Relaxed surfaces of Sr2NiTaO6 (I4/m)

Miller indices refer to the conventional cell with roughly a = 5.6 Å, c = 8.1 Å. A slab's termination, or an adsorbate's site, needn't be the most stable one. Unless it was free, the lattice is the bulk crystal's, which may come from another functional.

A (001) slab (3 Ni, 18 O, 6 Sr and 3 Ta atoms, net moment 3 μB), relaxed in r2SCAN with the first 10 atoms held:
30
Lattice="5.4296 0 0 0 5.4296 0 0 0 25.6401" pbc="T T F"
Ta 0 0 11.771
O 1.551 1.222 11.771
O 4.208 1.551 11.771
Ni 2.715 2.715 11.771
O 1.222 3.879 11.771
O 3.879 4.208 11.771
O 0 0 13.744
Sr 2.715 0 13.806
Sr 0 2.715 13.806
O 2.715 2.715 13.869
O 1.323 1.35 7.745
O 4.08 1.323 7.745
O 1.35 4.106 7.745
O 4.106 4.08 7.745
Ni 0 0 7.788
Ta 2.715 2.715 7.813
Sr 2.715 0 9.64
Sr 0 2.715 9.64
O 2.715 2.715 9.68
O 0 0 9.801
O 3.951 1.203 15.839
O 1.203 1.479 15.839
Ta 2.715 2.715 15.823
O 4.227 3.951 15.839
O 1.479 4.227 15.839
Ni 0 0 15.864
Sr 2.715 0 17.662
Sr 0 2.715 17.662
O 0 0 17.817
O 2.715 2.715 17.849
